Relaxed structures: CaGa2As2

In CaGa2As2, one Ga atom in 28 was replaced by In or Hg. All runs used one cell of 70 atoms, in which the atoms and the lattice relaxed.

CaGa2As2 (P63/mmc), relaxed in r2SCAN:
{"group": "P6_3/mmc", "cell": {"a": 3.975, "c": 16.723}, "sites": [["As", "4f", "1/3", "2/3", 0.1153], ["Ca", "2a", 0, 0, 0], ["Ga", "4f", "1/3", "2/3", 0.677]]}

CaGa2As2 (P63/mmc), relaxed in PBEsol:
{"group": "P6_3/mmc", "cell": {"a": 3.959, "c": 16.599}, "sites": [["As", "4f", "1/3", "2/3", 0.1142], ["Ca", "2a", 0, 0, 0], ["Ga", "4f", "1/3", "2/3", 0.6764]]}

CaGa2As2 (P63/mmc), relaxed in r2SCAN+D4:
{"group": "P6_3/mmc", "cell": {"a": 3.96, "c": 16.645}, "sites": [["As", "4f", "1/3", "2/3", 0.6151], ["Ca", "2a", 0, 0, 0], ["Ga", "4f", "1/3", "2/3", 0.1769]]}

CaGa2As2 (P63/mmc), relaxed in HSE06:
{"group": "P6_3/mmc", "cell": {"a": 3.981, "c": 16.824}, "sites": [["As", "4f", "1/3", "2/3", 0.6152], ["Ca", "2a", 0, 0, 0], ["Ga", "4f", "1/3", "2/3", 0.1768]]}

CaGa2As2 (P63/mmc), relaxed in HSEsol:
{"group": "P6_3/mmc", "cell": {"a": 3.942, "c": 16.637}, "sites": [["As", "4f", "1/3", "2/3", 0.6151], ["Ca", "2a", 0, 0, 0], ["Ga", "4f", "1/3", "2/3", 0.1768]]}

In substituting for Ga in CaGa2As2 (P63/mmc), 1 in 28, relaxed in r2SCAN:
{"group": "P3", "cell": {"a": 10.534, "c": 16.764}, "sites": [["As", "1b", "1/3", "2/3", 0.6154], ["As", "1b", "1/3", "2/3", 0.885], ["As", "1c", "2/3", "1/3", 0.1154], ["As", "1c", "2/3", "1/3", 0.3848], ["As", "3d", 0.0453, 0.8081, 0.8846], ["As", "3d", 0.0475, 0.8093, 0.6156], ["As", "3d", 0.0942, 0.6178, 0.1164], ["As", "3d", 0.0948, 0.6185, 0.384], ["As", "3d", 0.2376, 0.0476, 0.3847], ["As", "3d", 0.2377, 0.0478, 0.1156], ["As", "3d", 0.4684, 0.085, 0.8888], ["As", "3d", 0.4735, 0.0917, 0.6125], ["Ca", "1a", 0, 0, 0.5005], ["Ca", "1a", 0, 0, 0.9998], ["Ca", "3d", 0.1445, 0.4288, 0.4988], ["Ca", "3d", 0.1467, 0.4286, 0.002], ["Ca", "3d", 0.428, 0.2855, 0.4993], ["Ca", "3d", 0.4287, 0.2854, 0.0002], ["Ga", "1b", "1/3", "2/3", 0.1772], ["Ga", "1b", "1/3", "2/3", 0.3228], ["Ga", "1c", "2/3", "1/3", 0.6663], ["Ga", "3d", 0.0477, 0.8098, 0.323], ["Ga", "3d", 0.0478, 0.8098, 0.1773], ["Ga", "3d", 0.0952, 0.619, 0.6773], ["Ga", "3d", 0.0966, 0.6198, 0.8236], ["Ga", "3d", 0.237, 0.0451, 0.8235], ["Ga", "3d", 0.2383, 0.0476, 0.6772], ["Ga", "3d", 0.4757, 0.096, 0.1773], ["Ga", "3d", 0.4758, 0.0958, 0.323], ["In", "1c", "2/3", "1/3", 0.8191]]}

In substituting for Ga in CaGa2As2 (P63/mmc), 1 in 28, relaxed in PBEsol:
{"group": "P3", "cell": {"a": 10.492, "c": 16.637}, "sites": [["As", "1a", 0, 0, 0.6139], ["As", "1a", 0, 0, 0.8857], ["As", "1b", "1/3", "2/3", 0.1139], ["As", "1b", "1/3", "2/3", 0.3856], ["As", "3d", 0.0485, 0.2418, 0.3885], ["As", "3d", 0.0501, 0.2483, 0.1102], ["As", "3d", 0.143, 0.7149, 0.6149], ["As", "3d", 0.1431, 0.7158, 0.8847], ["As", "3d", 0.429, 0.1434, 0.8855], ["As", "3d", 0.4292, 0.1433, 0.6142], ["As", "3d", 0.4748, 0.3786, 0.1144], ["As", "3d", 0.476, 0.3809, 0.3854], ["Ca", "1c", "2/3", "1/3", 0.0002], ["Ca", "1c", "2/3", "1/3", 0.4994], ["Ca", "3d", 0.0953, 0.4803, 0.9979], ["Ca", "3d", 0.0955, 0.4781, 0.5013], ["Ca", "3d", 0.2379, 0.19, 0.9999], ["Ca", "3d", 0.2388, 0.191, 0.5006], ["Ga", "1a", 0, 0, 0.3344], ["Ga", "1b", "1/3", "2/3", 0.6766], ["Ga", "1b", "1/3", "2/3", 0.8234], ["Ga", "3d", 0.0461, 0.2371, 0.8232], ["Ga", "3d", 0.0465, 0.2374, 0.6763], ["Ga", "3d", 0.1428, 0.7143, 0.3233], ["Ga", "3d", 0.1433, 0.7134, 0.1759], ["Ga", "3d", 0.4283, 0.1427, 0.3234], ["Ga", "3d", 0.4297, 0.1414, 0.176], ["Ga", "3d", 0.4764, 0.381, 0.6764], ["Ga", "3d", 0.4765, 0.3812, 0.8233], ["In", "1a", 0, 0, 0.1805]]}

In substituting for Ga in CaGa2As2 (P63/mmc), 1 in 28, relaxed in r2SCAN+D4:
{"group": "P3", "cell": {"a": 10.495, "c": 16.688}, "sites": [["As", "1a", 0, 0, 0.6149], ["As", "1a", 0, 0, 0.8848], ["As", "1b", "1/3", "2/3", 0.1148], ["As", "1b", "1/3", "2/3", 0.3848], ["As", "3d", 0.0484, 0.2417, 0.3877], ["As", "3d", 0.0501, 0.2483, 0.1109], ["As", "3d", 0.143, 0.7148, 0.6158], ["As", "3d", 0.143, 0.7156, 0.8838], ["As", "3d", 0.429, 0.1434, 0.8846], ["As", "3d", 0.4291, 0.1433, 0.6151], ["As", "3d", 0.4748, 0.3786, 0.1153], ["As", "3d", 0.476, 0.3808, 0.3846], ["Ca", "1c", "2/3", "1/3", 0.0002], ["Ca", "1c", "2/3", "1/3", 0.4995], ["Ca", "3d", 0.0953, 0.4802, 0.9979], ["Ca", "3d", 0.0955, 0.4779, 0.5013], ["Ca", "3d", 0.238, 0.1901, 0.9998], ["Ca", "3d", 0.2388, 0.191, 0.5007], ["Ga", "1a", 0, 0, 0.3339], ["Ga", "1b", "1/3", "2/3", 0.6771], ["Ga", "1b", "1/3", "2/3", 0.8229], ["Ga", "3d", 0.0462, 0.2372, 0.8228], ["Ga", "3d", 0.0466, 0.2375, 0.6769], ["Ga", "3d", 0.1429, 0.7143, 0.3228], ["Ga", "3d", 0.1435, 0.7135, 0.1764], ["Ga", "3d", 0.4283, 0.1426, 0.3228], ["Ga", "3d", 0.4296, 0.1414, 0.1765], ["Ga", "3d", 0.4764, 0.381, 0.677], ["Ga", "3d", 0.4765, 0.3811, 0.8228], ["In", "1a", 0, 0, 0.1809]]}

In substituting for Ga in CaGa2As2 (P63/mmc), 1 in 28, relaxed in HSE06:
{"group": "P3", "cell": {"a": 10.551, "c": 16.865}, "sites": [["As", "1a", 0, 0, 0.6151], ["As", "1a", 0, 0, 0.8847], ["As", "1c", "2/3", "1/3", 0.115], ["As", "1c", "2/3", "1/3", 0.3847], ["As", "3d", 0.0952, 0.476, 0.3845], ["As", "3d", 0.0962, 0.4749, 0.1154], ["As", "3d", 0.1433, 0.7143, 0.6153], ["As", "3d", 0.1434, 0.7144, 0.8845], ["As", "3d", 0.2415, 0.1931, 0.3873], ["As", "3d", 0.2482, 0.1981, 0.1113], ["As", "3d", 0.4275, 0.143, 0.8837], ["As", "3d", 0.4282, 0.1429, 0.6159], ["Ca", "1b", "1/3", "2/3", 0.0002], ["Ca", "1b", "1/3", "2/3", 0.4996], ["Ca", "3d", 0.0478, 0.2387, 0.5007], ["Ca", "3d", 0.0479, 0.238, 0.9999], ["Ca", "3d", 0.4777, 0.3823, 0.5012], ["Ca", "3d", 0.48, 0.3847, 0.9981], ["Ga", "1a", 0, 0, 0.3331], ["Ga", "1c", "2/3", "1/3", 0.677], ["Ga", "1c", "2/3", "1/3", 0.823], ["Ga", "3d", 0.0954, 0.4765, 0.8229], ["Ga", "3d", 0.0954, 0.4764, 0.6769], ["Ga", "3d", 0.1415, 0.7119, 0.1764], ["Ga", "3d", 0.1426, 0.7143, 0.323], ["Ga", "3d", 0.2373, 0.1909, 0.8229], ["Ga", "3d", 0.2376, 0.1908, 0.6768], ["Ga", "3d", 0.4285, 0.1428, 0.323], ["Ga", "3d", 0.43, 0.1434, 0.1763], ["In", "1a", 0, 0, 0.1803]]}

In substituting for Ga in CaGa2As2 (P63/mmc), 1 in 28, relaxed in HSEsol:
{"group": "P3", "cell": {"a": 10.447, "c": 16.676}, "sites": [["As", "1b", "1/3", "2/3", 0.6152], ["As", "1b", "1/3", "2/3", 0.8851], ["As", "1c", "2/3", "1/3", 0.1151], ["As", "1c", "2/3", "1/3", 0.3851], ["As", "3d", 0.0454, 0.8083, 0.8847], ["As", "3d", 0.0475, 0.8094, 0.6155], ["As", "3d", 0.0941, 0.6178, 0.1162], ["As", "3d", 0.0948, 0.6185, 0.3842], ["As", "3d", 0.2376, 0.0476, 0.3848], ["As", "3d", 0.2377, 0.0478, 0.1154], ["As", "3d", 0.4685, 0.0851, 0.8888], ["As", "3d", 0.4735, 0.0918, 0.6125], ["Ca", "1a", 0, 0, 0.5005], ["Ca", "1a", 0, 0, 0.9998], ["Ca", "3d", 0.1445, 0.4288, 0.4988], ["Ca", "3d", 0.1468, 0.4286, 0.002], ["Ca", "3d", 0.4279, 0.2855, 0.4994], ["Ca", "3d", 0.4287, 0.2854, 0.0001], ["Ga", "1b", "1/3", "2/3", 0.177], ["Ga", "1b", "1/3", "2/3", 0.323], ["Ga", "1c", "2/3", "1/3", 0.6667], ["Ga", "3d", 0.0477, 0.8098, 0.3231], ["Ga", "3d", 0.0478, 0.8098, 0.1771], ["Ga", "3d", 0.0952, 0.619, 0.677], ["Ga", "3d", 0.0967, 0.62, 0.8237], ["Ga", "3d", 0.237, 0.0452, 0.8236], ["Ga", "3d", 0.2384, 0.0477, 0.677], ["Ga", "3d", 0.4757, 0.0962, 0.1771], ["Ga", "3d", 0.4759, 0.0959, 0.3233], ["In", "1c", "2/3", "1/3", 0.8197]]}

Hg substituting for Ga in CaGa2As2 (P63/mmc), 1 in 28, relaxed in r2SCAN:
{"group": "P3", "cell": {"a": 10.547, "c": 16.693}, "sites": [["As", "1a", 0, 0, 0.1157], ["As", "1a", 0, 0, 0.3842], ["As", "1b", "1/3", "2/3", 0.6151], ["As", "1b", "1/3", "2/3", 0.8845], ["As", "3d", 0.0483, 0.2384, 0.6159], ["As", "3d", 0.0494, 0.24, 0.8837], ["As", "3d", 0.1332, 0.7175, 0.1103], ["As", "3d", 0.1408, 0.715, 0.3875], ["As", "3d", 0.4286, 0.1422, 0.3839], ["As", "3d", 0.4305, 0.1405, 0.1164], ["As", "3d", 0.4766, 0.3809, 0.615], ["As", "3d", 0.477, 0.3816, 0.8847], ["Ca", "1c", "2/3", "1/3", 0.0015], ["Ca", "1c", "2/3", "1/3", 0.4985], ["Ca", "3d", 0.0945, 0.4757, 0.5001], ["Ca", "3d", 0.0976, 0.4786, 0.0031], ["Ca", "3d", 0.2379, 0.1885, 0.5002], ["Ca", "3d", 0.2383, 0.1849, 0.9991], ["Ga", "1a", 0, 0, 0.6771], ["Ga", "1a", 0, 0, 0.8239], ["Ga", "1b", "1/3", "2/3", 0.3306], ["Ga", "3d", 0.0485, 0.2388, 0.3224], ["Ga", "3d", 0.0489, 0.2382, 0.1751], ["Ga", "3d", 0.1422, 0.7126, 0.8234], ["Ga", "3d", 0.1423, 0.7131, 0.6767], ["Ga", "3d", 0.4287, 0.1434, 0.8235], ["Ga", "3d", 0.4288, 0.1431, 0.6768], ["Ga", "3d", 0.4715, 0.3773, 0.1754], ["Ga", "3d", 0.4748, 0.3806, 0.3225], ["Hg", "1b", "1/3", "2/3", 0.1819]]}

Hg substituting for Ga in CaGa2As2 (P63/mmc), 1 in 28, relaxed in PBEsol:
{"group": "P3", "cell": {"a": 10.497, "c": 16.568}, "sites": [["As", "1a", 0, 0, 0.6148], ["As", "1a", 0, 0, 0.8852], ["As", "1b", "1/3", "2/3", 0.1144], ["As", "1b", "1/3", "2/3", 0.3859], ["As", "3d", 0.0483, 0.8099, 0.3849], ["As", "3d", 0.0498, 0.8094, 0.1153], ["As", "3d", 0.1334, 0.4156, 0.8903], ["As", "3d", 0.1413, 0.4263, 0.6118], ["As", "3d", 0.4286, 0.2864, 0.6151], ["As", "3d", 0.4307, 0.29, 0.8843], ["As", "3d", 0.4767, 0.0957, 0.3859], ["As", "3d", 0.4771, 0.0952, 0.1142], ["Ca", "1c", "2/3", "1/3", 0.5015], ["Ca", "1c", "2/3", "1/3", 0.9985], ["Ca", "3d", 0.0946, 0.6188, 0.5001], ["Ca", "3d", 0.0976, 0.6189, 0.9968], ["Ca", "3d", 0.238, 0.0494, 0.4998], ["Ca", "3d", 0.2383, 0.0536, 0.0011], ["Ga", "1a", 0, 0, 0.1755], ["Ga", "1a", 0, 0, 0.3231], ["Ga", "1b", "1/3", "2/3", 0.6715], ["Ga", "3d", 0.0482, 0.8103, 0.8249], ["Ga", "3d", 0.0487, 0.8098, 0.6771], ["Ga", "3d", 0.1421, 0.4299, 0.1763], ["Ga", "3d", 0.1422, 0.4292, 0.3237], ["Ga", "3d", 0.4286, 0.285, 0.1762], ["Ga", "3d", 0.4287, 0.2856, 0.3236], ["Ga", "3d", 0.4717, 0.0944, 0.8246], ["Ga", "3d", 0.4747, 0.0941, 0.6768], ["Hg", "1b", "1/3", "2/3", 0.8215]]}

Hg substituting for Ga in CaGa2As2 (P63/mmc), 1 in 28, relaxed in r2SCAN+D4:
{"group": "P3", "cell": {"a": 10.507, "c": 16.613}, "sites": [["As", "1a", 0, 0, 0.6149], ["As", "1a", 0, 0, 0.8847], ["As", "1c", "2/3", "1/3", 0.1155], ["As", "1c", "2/3", "1/3", 0.3844], ["As", "3d", 0.0952, 0.4755, 0.384], ["As", "3d", 0.0972, 0.4738, 0.1163], ["As", "3d", 0.1433, 0.7142, 0.6148], ["As", "3d", 0.1437, 0.715, 0.8849], ["As", "3d", 0.2409, 0.1925, 0.3877], ["As", "3d", 0.2509, 0.2, 0.1101], ["As", "3d", 0.4266, 0.1428, 0.8838], ["As", "3d", 0.4282, 0.1432, 0.6158], ["Ca", "1b", "1/3", "2/3", 0.0015], ["Ca", "1b", "1/3", "2/3", 0.4984], ["Ca", "3d", 0.0477, 0.2357, 0.003], ["Ca", "3d", 0.0479, 0.2389, 0.5001], ["Ca", "3d", 0.4783, 0.3829, 0.5003], ["Ca", "3d", 0.4819, 0.3868, 0.999], ["Ga", "1a", 0, 0, 0.3306], ["Ga", "1c", "2/3", "1/3", 0.6771], ["Ga", "1c", "2/3", "1/3", 0.824], ["Ga", "3d", 0.0953, 0.4768, 0.8235], ["Ga", "3d", 0.0954, 0.4764, 0.6767], ["Ga", "3d", 0.1382, 0.7107, 0.1754], ["Ga", "3d", 0.1415, 0.7139, 0.3226], ["Ga", "3d", 0.237, 0.1912, 0.8234], ["Ga", "3d", 0.2375, 0.1911, 0.6766], ["Ga", "3d", 0.4279, 0.1431, 0.3224], ["Ga", "3d", 0.4285, 0.144, 0.1751], ["Hg", "1a", 0, 0, 0.1817]]}
